Relaxed surfaces of PtO (P42/mmc)

Miller indices refer to the conventional cell with roughly a = 3.2 Å, c = 5.4 Å. A slab's termination, or an adsorbate's site, needn't be the most stable one. Unless it was free, the lattice is the bulk crystal's, which may come from another functional.

A (210) slab (28 O and 28 Pt atoms), relaxed in r2SCAN:
56
Lattice="6.9874 0 0 0 10.5517 0 0 0 24.0024" pbc="T T F"
O 2.995 6.567 7.314
Pt 4.978 6.747 7.489
O 2.782 1.398 7.551
Pt 1.849 5.123 8.187
Pt 1.703 10.517 8.221
O 6.94 6.618 8.458
Pt 3.164 8.218 8.492
O 0.094 9.296 8.53
O 0.113 1.267 8.601
Pt 3.226 2.87 8.644
O 0.216 4.021 8.633
Pt 5.743 0.009 9.308
Pt 5.821 5.257 9.418
Pt 0.676 7.93 9.797
Pt 0.708 2.614 9.917
O 4.225 9.279 9.932
O 4.296 1.298 10.004
O 4.304 3.979 10.034
O 4.317 6.483 10.1
Pt 2.89 0.013 10.711
Pt 2.901 5.259 10.747
O 1.413 1.278 11.347
O 1.397 3.958 11.346
O 1.395 6.571 11.265
Pt 4.914 7.918 11.29
O 1.39 9.243 11.269
Pt 4.949 2.625 11.356
Pt 0 0 12.001
Pt 0 5.276 12.001
Pt 2.039 7.927 12.647
O 5.598 1.308 12.733
Pt 2.073 2.634 12.713
O 5.592 3.981 12.738
O 5.591 6.594 12.656
O 5.574 9.274 12.655
Pt 4.086 5.292 13.256
Pt 4.098 10.539 13.292
O 2.671 4.069 13.903
O 2.683 6.572 13.969
O 2.691 9.253 13.999
O 2.763 1.273 14.07
Pt 6.279 7.937 14.086
Pt 6.312 2.621 14.206
Pt 1.167 5.295 14.584
Pt 1.244 10.543 14.694
O 6.772 6.53 15.369
Pt 3.761 7.682 15.358
O 6.874 9.284 15.401
O 6.894 1.256 15.472
Pt 3.823 2.333 15.511
O 0.047 3.934 15.544
Pt 5.285 0.035 15.782
Pt 5.138 5.428 15.815
Pt 2.01 3.804 16.513
O 4.206 9.153 16.452
O 3.992 3.985 16.688

A (210) slab with H added as an adsorbate (1 H, 28 O and 28 Pt atoms), relaxed in r2SCAN with the first 29 atoms held:
57
Lattice="6.9874 0 0 0 10.5517 0 0 0 24.0024" pbc="T T F"
O 2.995 6.567 6.064
Pt 4.978 6.747 6.239
O 2.782 1.398 6.301
Pt 1.849 5.123 6.937
Pt 1.703 10.517 6.971
O 6.94 6.618 7.208
Pt 3.164 8.218 7.242
O 0.094 9.296 7.28
O 0.113 1.267 7.351
Pt 3.226 2.87 7.394
O 0.216 4.021 7.383
Pt 5.743 0.009 8.058
Pt 5.821 5.257 8.168
Pt 0.676 7.93 8.547
Pt 0.708 2.614 8.667
O 4.225 9.279 8.682
O 4.296 1.298 8.754
O 4.304 3.979 8.784
O 4.317 6.483 8.85
Pt 2.89 0.013 9.461
Pt 2.901 5.259 9.497
O 1.395 6.571 10.015
Pt 4.914 7.918 10.04
O 1.39 9.243 10.019
O 1.413 1.278 10.097
Pt 4.949 2.625 10.106
O 1.397 3.958 10.096
Pt 0 0 10.751
Pt 0 5.276 10.751
O 5.587 6.593 11.409
Pt 2.041 7.925 11.386
O 5.578 9.271 11.411
O 5.596 1.308 11.484
Pt 2.071 2.627 11.465
O 5.593 3.98 11.483
Pt 4.086 5.277 11.999
Pt 4.113 10.532 12.065
O 2.666 4.058 12.66
O 2.682 6.545 12.677
O 2.778 1.274 12.826
Pt 6.27 7.94 12.847
O 2.702 9.235 12.783
Pt 6.311 2.633 12.946
Pt 1.152 5.292 13.337
Pt 1.265 10.537 13.459
O 6.74 6.522 14.121
Pt 3.638 7.64 14.058
O 6.909 1.275 14.203
O 6.878 9.276 14.175
Pt 3.829 2.375 14.257
O 0.033 3.941 14.295
Pt 5.356 0.102 14.559
Pt 5.089 5.435 14.568
Pt 1.984 3.809 15.276
O 4.243 9.107 15.326
O 3.959 4.005 15.465
H 3.425 9.414 15.739

A (210) slab with H added as an adsorbate (1 H, 28 O and 28 Pt atoms), relaxed in r2SCAN with the first 29 atoms held:
57
Lattice="6.9874 0 0 0 10.5517 0 0 0 24.0024" pbc="T T F"
O 2.995 6.567 6.064
Pt 4.978 6.747 6.239
O 2.782 1.398 6.301
Pt 1.849 5.123 6.937
Pt 1.703 10.517 6.971
O 6.94 6.618 7.208
Pt 3.164 8.218 7.242
O 0.094 9.296 7.28
O 0.113 1.267 7.351
Pt 3.226 2.87 7.394
O 0.216 4.021 7.383
Pt 5.743 0.009 8.058
Pt 5.821 5.257 8.168
Pt 0.676 7.93 8.547
Pt 0.708 2.614 8.667
O 4.225 9.279 8.682
O 4.296 1.298 8.754
O 4.304 3.979 8.784
O 4.317 6.483 8.85
Pt 2.89 0.013 9.461
Pt 2.901 5.259 9.497
O 1.395 6.571 10.015
Pt 4.914 7.918 10.04
O 1.39 9.243 10.019
O 1.413 1.278 10.097
Pt 4.949 2.625 10.106
O 1.397 3.958 10.096
Pt 0 0 10.751
Pt 0 5.276 10.751
O 5.592 6.597 11.417
Pt 2.039 7.918 11.389
O 5.572 9.273 11.412
O 5.6 1.307 11.48
Pt 2.071 2.634 11.467
O 5.586 3.987 11.482
Pt 4.09 5.294 12.012
Pt 4.1 10.539 12.049
O 2.673 4.064 12.663
O 2.683 6.567 12.716
O 2.755 1.27 12.825
O 2.7 9.236 12.773
Pt 6.295 2.641 12.936
Pt 6.271 7.948 12.851
Pt 1.184 5.31 13.347
Pt 1.232 10.551 13.457
Pt 3.629 7.806 14.098
O 6.894 1.284 14.209
O 6.824 6.569 14.151
O 6.842 9.313 14.156
Pt 3.801 2.32 14.269
O 6.923 4.014 14.271
Pt 5.252 0.092 14.538
Pt 5.269 5.374 14.65
H 4.186 6.609 15.188
O 4.137 9.265 15.229
Pt 2.088 3.874 15.33
O 4.077 3.912 15.478

A (210) slab with CO added as an adsorbate (1 C, 29 O and 28 Pt atoms), relaxed in r2SCAN with the first 29 atoms held:
58
Lattice="6.9874 0 0 0 10.5517 0 0 0 24.0024" pbc="T T F"
O 2.995 6.567 6.064
Pt 4.978 6.747 6.239
O 2.782 1.398 6.301
Pt 1.849 5.123 6.937
Pt 1.703 10.517 6.971
O 6.94 6.618 7.208
Pt 3.164 8.218 7.242
O 0.094 9.296 7.28
O 0.113 1.267 7.351
Pt 3.226 2.87 7.394
O 0.216 4.021 7.383
Pt 5.743 0.009 8.058
Pt 5.821 5.257 8.168
Pt 0.676 7.93 8.547
Pt 0.708 2.614 8.667
O 4.225 9.279 8.682
O 4.296 1.298 8.754
O 4.304 3.979 8.784
O 4.317 6.483 8.85
Pt 2.89 0.013 9.461
Pt 2.901 5.259 9.497
O 1.395 6.571 10.015
Pt 4.914 7.918 10.04
O 1.39 9.243 10.019
O 1.413 1.278 10.097
Pt 4.949 2.625 10.106
O 1.397 3.958 10.096
Pt 0 0 10.751
Pt 0 5.276 10.751
O 5.588 6.6 11.405
Pt 2.044 7.93 11.413
O 5.554 9.282 11.398
O 5.602 1.3 11.472
Pt 2.065 2.638 11.477
O 5.59 3.992 11.46
Pt 4.099 5.284 12.013
Pt 4.081 10.547 12.029
O 2.751 6.588 12.74
O 2.672 9.282 12.732
O 2.746 1.276 12.816
O 2.706 4.02 12.752
Pt 6.288 7.977 12.828
Pt 6.298 2.672 12.899
Pt 1.221 0.022 13.425
Pt 1.26 5.318 13.39
O 6.916 6.633 14.107
O 6.864 9.323 14.147
O 6.863 1.306 14.186
Pt 3.782 2.383 14.173
O 6.901 4.06 14.164
Pt 3.887 7.661 14.197
Pt 5.262 0.095 14.508
Pt 5.379 5.413 14.51
O 4.155 4.013 15.25
O 4.203 9.205 15.235
Pt 2.808 5.437 15.731
C 1.732 6.719 16.445
O 1.068 7.494 16.959

A (210) slab with CO added as an adsorbate (1 C, 29 O and 28 Pt atoms), relaxed in r2SCAN with the first 29 atoms held:
58
Lattice="6.9874 0 0 0 10.5517 0 0 0 24.0024" pbc="T T F"
O 2.995 6.567 6.064
Pt 4.978 6.747 6.239
O 2.782 1.398 6.301
Pt 1.849 5.123 6.937
Pt 1.703 10.517 6.971
O 6.94 6.618 7.208
Pt 3.164 8.218 7.242
O 0.094 9.296 7.28
O 0.113 1.267 7.351
Pt 3.226 2.87 7.394
O 0.216 4.021 7.383
Pt 5.743 0.009 8.058
Pt 5.821 5.257 8.168
Pt 0.676 7.93 8.547
Pt 0.708 2.614 8.667
O 4.225 9.279 8.682
O 4.296 1.298 8.754
O 4.304 3.979 8.784
O 4.317 6.483 8.85
Pt 2.89 0.013 9.461
Pt 2.901 5.259 9.497
O 1.395 6.571 10.015
Pt 4.914 7.918 10.04
O 1.39 9.243 10.019
O 1.413 1.278 10.097
Pt 4.949 2.625 10.106
O 1.397 3.958 10.096
Pt 0 0 10.751
Pt 0 5.276 10.751
O 5.579 6.581 11.395
Pt 2.046 7.917 11.378
O 5.578 9.271 11.414
O 5.582 1.302 11.484
Pt 2.097 2.636 11.46
O 5.61 3.971 11.501
Pt 4.093 5.27 12.024
Pt 4.112 10.544 12.07
O 2.715 4.017 12.684
O 2.666 6.548 12.675
O 2.73 1.288 12.821
Pt 6.305 7.886 12.815
O 2.717 9.227 12.76
Pt 6.339 2.583 12.942
Pt 1.165 5.226 13.305
Pt 1.243 10.503 13.422
O 6.745 6.43 14.062
Pt 3.692 7.704 14.056
O 6.96 9.185 14.144
O 6.838 1.155 14.176
O 0.125 3.834 14.275
Pt 5.302 10.402 14.57
Pt 3.511 1.748 14.715
Pt 4.989 5.581 14.671
Pt 2.048 3.947 15.288
O 4.273 8.995 15.289
O 3.677 4.746 15.764
C 4.196 1.954 16.376
O 4.644 2.064 17.42

A (210) slab (28 O and 28 Pt atoms), relaxed in r2SCAN with the first 29 atoms held:
56
Lattice="6.9874 0 0 0 10.5517 0 0 0 24.0024" pbc="T T F"
O 2.995 6.567 6.064
Pt 4.978 6.747 6.239
O 2.782 1.398 6.301
Pt 1.849 5.123 6.937
Pt 1.703 10.517 6.971
O 6.94 6.618 7.208
Pt 3.164 8.218 7.242
O 0.094 9.296 7.28
O 0.113 1.267 7.351
Pt 3.226 2.87 7.394
O 0.216 4.021 7.383
Pt 5.743 0.009 8.058
Pt 5.821 5.257 8.168
Pt 0.676 7.93 8.547
Pt 0.708 2.614 8.667
O 4.225 9.279 8.682
O 4.296 1.298 8.754
O 4.304 3.979 8.784
O 4.317 6.483 8.85
Pt 2.89 0.013 9.461
Pt 2.901 5.259 9.497
O 1.395 6.571 10.015
Pt 4.914 7.918 10.04
O 1.39 9.243 10.019
O 1.413 1.278 10.097
Pt 4.949 2.625 10.106
O 1.397 3.958 10.096
Pt 0 0 10.751
Pt 0 5.276 10.751
O 5.57 6.583 11.421
Pt 2.049 7.918 11.357
O 5.57 9.271 11.413
O 5.601 1.297 11.457
Pt 2.065 2.643 11.489
O 5.61 3.976 11.476
Pt 4.087 0.004 12.002
Pt 4.115 5.275 12.072
O 2.696 6.606 12.707
O 2.684 9.287 12.663
O 2.71 1.26 12.8
O 2.734 3.998 12.793
Pt 6.36 2.617 12.888
Pt 6.23 7.9 12.866
Pt 1.28 5.286 13.419
Pt 1.19 10.516 13.404
O 6.754 6.448 14.096
O 6.859 1.214 14.17
Pt 3.844 2.223 14.234
O 0.075 3.932 14.192
Pt 3.397 7.925 14.172
O 6.821 9.257 14.152
Pt 5.212 0.043 14.512
Pt 5.364 4.994 14.614
O 3.934 9.375 15.249
O 4.361 3.567 15.45
Pt 3.168 5.833 15.444

A (210) slab with H added as an adsorbate (1 H, 28 O and 28 Pt atoms), relaxed in r2SCAN with the first 29 atoms held:
57
Lattice="6.9874 0 0 0 10.5517 0 0 0 24.0024" pbc="T T F"
O 2.995 6.567 6.064
Pt 4.978 6.747 6.239
O 2.782 1.398 6.301
Pt 1.849 5.123 6.937
Pt 1.703 10.517 6.971
O 6.94 6.618 7.208
Pt 3.164 8.218 7.242
O 0.094 9.296 7.28
O 0.113 1.267 7.351
Pt 3.226 2.87 7.394
O 0.216 4.021 7.383
Pt 5.743 0.009 8.058
Pt 5.821 5.257 8.168
Pt 0.676 7.93 8.547
Pt 0.708 2.614 8.667
O 4.225 9.279 8.682
O 4.296 1.298 8.754
O 4.304 3.979 8.784
O 4.317 6.483 8.85
Pt 2.89 0.013 9.461
Pt 2.901 5.259 9.497
O 1.395 6.571 10.015
Pt 4.914 7.918 10.04
O 1.39 9.243 10.019
O 1.413 1.278 10.097
Pt 4.949 2.625 10.106
O 1.397 3.958 10.096
Pt 0 0 10.751
Pt 0 5.276 10.751
O 5.569 6.583 11.42
Pt 2.05 7.919 11.355
O 5.57 9.271 11.419
O 5.607 1.301 11.46
Pt 2.068 2.636 11.485
O 5.61 3.977 11.472
Pt 4.096 0.001 12.018
Pt 4.118 5.262 12.064
O 2.697 6.575 12.681
O 2.695 9.276 12.691
O 2.717 1.26 12.802
O 2.733 3.985 12.792
Pt 6.36 2.631 12.881
Pt 6.227 7.903 12.873
Pt 1.271 5.276 13.414
Pt 1.204 10.512 13.417
O 6.745 6.441 14.09
Pt 3.341 7.839 14.121
O 6.868 1.234 14.156
O 0.064 3.937 14.201
O 6.821 9.254 14.172
Pt 3.8 2.256 14.252
Pt 5.262 0.125 14.512
Pt 5.351 5.003 14.617
O 3.922 9.346 15.333
Pt 3.099 5.759 15.438
O 4.319 3.601 15.473
H 3.12 9.809 15.611

A (210) slab with H added as an adsorbate (1 H, 28 O and 28 Pt atoms), relaxed in r2SCAN with the first 29 atoms held:
57
Lattice="6.9874 0 0 0 10.5517 0 0 0 24.0024" pbc="T T F"
O 2.995 6.567 6.064
Pt 4.978 6.747 6.239
O 2.782 1.398 6.301
Pt 1.849 5.123 6.937
Pt 1.703 10.517 6.971
O 6.94 6.618 7.208
Pt 3.164 8.218 7.242
O 0.094 9.296 7.28
O 0.113 1.267 7.351
Pt 3.226 2.87 7.394
O 0.216 4.021 7.383
Pt 5.743 0.009 8.058
Pt 5.821 5.257 8.168
Pt 0.676 7.93 8.547
Pt 0.708 2.614 8.667
O 4.225 9.279 8.682
O 4.296 1.298 8.754
O 4.304 3.979 8.784
O 4.317 6.483 8.85
Pt 2.89 0.013 9.461
Pt 2.901 5.259 9.497
O 1.395 6.571 10.015
Pt 4.914 7.918 10.04
O 1.39 9.243 10.019
O 1.413 1.278 10.097
Pt 4.949 2.625 10.106
O 1.397 3.958 10.096
Pt 0 0 10.751
Pt 0 5.276 10.751
O 5.57 6.584 11.421
Pt 2.051 7.919 11.353
O 5.57 9.27 11.419
O 5.605 1.301 11.461
Pt 2.069 2.637 11.486
O 5.61 3.978 11.472
Pt 4.095 0.001 12.015
Pt 4.117 5.264 12.063
O 2.696 6.576 12.679
O 2.697 9.277 12.687
O 2.722 1.262 12.805
O 2.733 3.988 12.789
Pt 6.361 2.633 12.879
Pt 6.226 7.903 12.875
Pt 1.273 5.277 13.412
Pt 1.208 10.513 13.406
O 6.75 6.444 14.094
Pt 3.346 7.843 14.116
O 6.877 1.235 14.15
O 0.067 3.937 14.199
O 6.829 9.254 14.173
Pt 3.823 2.25 14.257
Pt 5.285 0.122 14.522
Pt 5.358 5.006 14.622
O 3.847 9.393 15.294
Pt 3.112 5.763 15.439
O 4.329 3.6 15.476
H 4.187 9.089 16.143

A (110) slab (16 O and 16 Pt atoms), relaxed in RPBE:
32
Lattice="5.3711 0 0 0 8.9955 0 0 0 23.2155" pbc="T T F"
O 4.028 0 7.513
O 1.343 4.498 7.513
Pt 2.507 0.7 8.47
Pt 5.193 3.798 8.47
Pt 2.864 5.198 8.47
Pt 0.178 8.295 8.47
O 1.379 2.164 9.411
O 4.064 2.333 9.411
O 3.993 6.662 9.411
O 1.307 6.831 9.411
Pt 0.001 1.205 10.528
Pt 2.687 3.293 10.528
Pt 5.37 5.702 10.528
Pt 2.684 7.791 10.528
O 1.343 0 11.607
O 4.028 0 11.609
O 1.343 4.498 11.609
O 4.028 4.498 11.607
Pt 2.687 1.205 12.687
Pt 0.001 3.293 12.687
Pt 2.684 5.702 12.687
Pt 5.37 7.791 12.687
O 4.064 2.164 13.804
O 1.379 2.333 13.804
O 1.307 6.662 13.804
O 3.993 6.831 13.804
Pt 5.193 0.7 14.746
Pt 2.507 3.798 14.746
Pt 0.178 5.198 14.746
Pt 2.864 8.295 14.746
O 1.343 0 15.703
O 4.028 4.498 15.703

A (110) slab with H added as an adsorbate (1 H, 16 O and 16 Pt atoms), relaxed in RPBE with the first 18 atoms held:
33
Lattice="5.3711 0 0 0 8.9955 0 0 0 23.2155" pbc="T T F"
O 4.028 0 6.263
O 1.343 4.498 6.263
Pt 2.507 0.7 7.22
Pt 5.193 3.798 7.22
Pt 2.864 5.198 7.22
Pt 0.178 8.295 7.22
O 1.379 2.164 8.161
O 4.064 2.333 8.161
O 3.993 6.662 8.161
O 1.307 6.831 8.161
Pt 0.001 1.205 9.278
Pt 2.687 3.293 9.278
Pt 5.37 5.702 9.278
Pt 2.684 7.791 9.278
O 1.343 0 10.357
O 4.028 0 10.359
O 1.343 4.498 10.359
O 4.028 4.498 10.357
Pt 2.664 1.183 11.433
Pt 5.366 3.298 11.433
Pt 2.689 5.712 11.435
Pt 0.014 7.813 11.453
O 4.021 2.174 12.537
O 4 6.867 12.518
O 1.354 2.303 12.555
O 1.333 6.684 12.601
Pt 5.124 0.799 13.528
Pt 2.561 3.742 13.46
Pt 2.896 8.198 13.511
Pt 0.261 5.145 13.552
O 4.016 4.617 14.422
O 1.348 0.068 14.632
H 1.109 8.401 15.303

A (110) slab with H added as an adsorbate (1 H, 16 O and 16 Pt atoms), relaxed in RPBE with the first 18 atoms held:
33
Lattice="5.3711 0 0 0 8.9955 0 0 0 23.2155" pbc="T T F"
O 4.028 0 6.263
O 1.343 4.498 6.263
Pt 2.507 0.7 7.22
Pt 5.193 3.798 7.22
Pt 2.864 5.198 7.22
Pt 0.178 8.295 7.22
O 1.379 2.164 8.161
O 4.064 2.333 8.161
O 3.993 6.662 8.161
O 1.307 6.831 8.161
Pt 0.001 1.205 9.278
Pt 2.687 3.293 9.278
Pt 5.37 5.702 9.278
Pt 2.684 7.791 9.278
O 1.343 0 10.357
O 4.028 0 10.359
O 1.343 4.498 10.359
O 4.028 4.498 10.357
Pt 2.662 1.187 11.444
Pt 5.362 3.293 11.437
Pt 2.694 5.703 11.437
Pt 0.023 7.808 11.444
O 4.025 2.162 12.541
O 4.032 6.834 12.541
O 1.344 2.308 12.58
O 1.341 6.687 12.58
Pt 5.113 0.804 13.534
Pt 2.495 3.785 13.494
Pt 0.191 5.211 13.494
Pt 2.943 8.192 13.534
O 4.028 4.498 14.44
O 1.343 0 14.554
H 1.343 0 15.523

A (210) slab (24 O and 24 Pt atoms), relaxed in RPBE:
48
Lattice="7.1115 0 0 0 10.7421 0 0 0 22.7539" pbc="T T F"
O 3.017 6.675 7.287
O 2.78 1.445 7.507
Pt 5.037 6.818 7.459
Pt 1.824 5.223 8.162
Pt 1.716 10.734 8.223
O 7.04 6.749 8.499
Pt 3.219 8.356 8.476
Pt 3.214 2.938 8.605
O 0.109 9.493 8.586
O 0.074 1.315 8.676
O 0.186 4.113 8.667
Pt 5.855 0.008 9.404
Pt 5.889 5.382 9.464
Pt 0.695 8.086 9.854
O 4.361 1.29 10.038
Pt 0.71 2.695 9.988
O 4.334 4.044 10.033
O 4.275 9.441 9.959
O 4.355 6.614 10.138
Pt 2.905 0.019 10.723
Pt 2.912 5.365 10.773
O 1.426 6.699 11.324
O 1.424 9.411 11.337
O 1.42 1.331 11.417
Pt 5.006 2.672 11.383
O 1.418 4.043 11.43
Pt 4.951 8.07 11.371
Pt 7.044 5.377 11.981
Pt 7.052 10.724 12.031
O 5.601 4.128 12.616
O 5.623 6.698 12.721
O 5.595 9.453 12.716
O 5.681 1.301 12.795
Pt 2.135 8.047 12.765
Pt 2.149 2.656 12.899
Pt 4.067 5.36 13.29
Pt 4.102 10.734 13.349
O 2.658 6.629 14.087
Pt 6.742 7.805 14.149
O 2.77 9.427 14.078
O 2.735 1.249 14.168
Pt 6.737 2.386 14.278
O 2.916 3.994 14.255
Pt 1.128 0.008 14.531
Pt 1.021 5.519 14.592
O 0.065 9.298 15.247
Pt 4.92 3.924 15.295
O 6.939 4.067 15.467

A (210) slab with H added as an adsorbate (1 H, 24 O and 24 Pt atoms), relaxed in RPBE with the first 29 atoms held:
49
Lattice="7.1115 0 0 0 10.7421 0 0 0 22.7539" pbc="T T F"
O 3.017 6.675 6.037
Pt 5.037 6.818 6.209
O 2.78 1.445 6.257
Pt 1.824 5.223 6.912
Pt 1.716 10.734 6.973
O 7.04 6.749 7.249
Pt 3.219 8.356 7.226
O 0.109 9.493 7.336
O 0.074 1.315 7.426
Pt 3.214 2.938 7.355
O 0.186 4.113 7.417
Pt 5.855 0.008 8.154
Pt 5.889 5.382 8.214
Pt 0.695 8.086 8.604
Pt 0.71 2.695 8.738
O 4.275 9.441 8.709
O 4.361 1.29 8.788
O 4.334 4.044 8.783
O 4.355 6.614 8.888
Pt 2.905 0.019 9.473
Pt 2.912 5.365 9.523
Pt 5.006 2.672 10.133
O 1.426 6.699 10.074
Pt 4.951 8.07 10.121
O 1.424 9.411 10.087
O 1.42 1.331 10.167
O 1.418 4.043 10.18
Pt 7.044 5.377 10.731
Pt 7.052 10.724 10.781
O 5.596 4.128 11.371
O 5.622 6.679 11.437
O 5.693 1.305 11.546
Pt 2.116 8.057 11.526
O 5.611 9.437 11.504
Pt 2.151 2.677 11.635
Pt 4.051 5.368 12.046
Pt 4.123 10.734 12.112
O 2.625 6.635 12.846
Pt 6.612 7.774 12.842
O 2.761 1.284 12.893
O 2.763 9.432 12.858
Pt 6.751 2.425 13.023
O 2.899 4.009 13.002
Pt 1.218 0.093 13.314
Pt 0.976 5.535 13.351
Pt 4.897 3.932 14.051
O 0.042 9.271 14.124
O 6.91 4.091 14.237
H 0.609 8.931 14.838

A (210) slab with H added as an adsorbate (1 H, 24 O and 24 Pt atoms), relaxed in RPBE with the first 29 atoms held:
49
Lattice="7.1115 0 0 0 10.7421 0 0 0 22.7539" pbc="T T F"
O 3.017 6.675 6.037
Pt 5.037 6.818 6.209
O 2.78 1.445 6.257
Pt 1.824 5.223 6.912
Pt 1.716 10.734 6.973
O 7.04 6.749 7.249
Pt 3.219 8.356 7.226
O 0.109 9.493 7.336
O 0.074 1.315 7.426
Pt 3.214 2.938 7.355
O 0.186 4.113 7.417
Pt 5.855 0.008 8.154
Pt 5.889 5.382 8.214
Pt 0.695 8.086 8.604
Pt 0.71 2.695 8.738
O 4.275 9.441 8.709
O 4.361 1.29 8.788
O 4.334 4.044 8.783
O 4.355 6.614 8.888
Pt 2.905 0.019 9.473
Pt 2.912 5.365 9.523
Pt 5.006 2.672 10.133
O 1.426 6.699 10.074
Pt 4.951 8.07 10.121
O 1.424 9.411 10.087
O 1.42 1.331 10.167
O 1.418 4.043 10.18
Pt 7.044 5.377 10.731
Pt 7.052 10.724 10.781
O 5.603 4.124 11.375
O 5.622 6.697 11.465
Pt 2.127 8.063 11.523
O 5.615 9.43 11.511
O 5.676 1.298 11.552
Pt 2.133 2.678 11.628
Pt 4.095 0 12.125
Pt 4.084 5.38 12.055
O 2.738 9.458 12.831
O 2.744 1.285 12.908
O 2.709 6.673 12.858
Pt 6.596 7.962 12.869
Pt 6.723 2.371 13.037
O 2.798 4.075 12.971
Pt 1.093 0.095 13.291
Pt 1.143 5.472 13.398
H 0.08 6.742 13.941
O 0.01 9.431 14.02
Pt 5.019 4.002 14.116
O 7.035 3.996 14.25
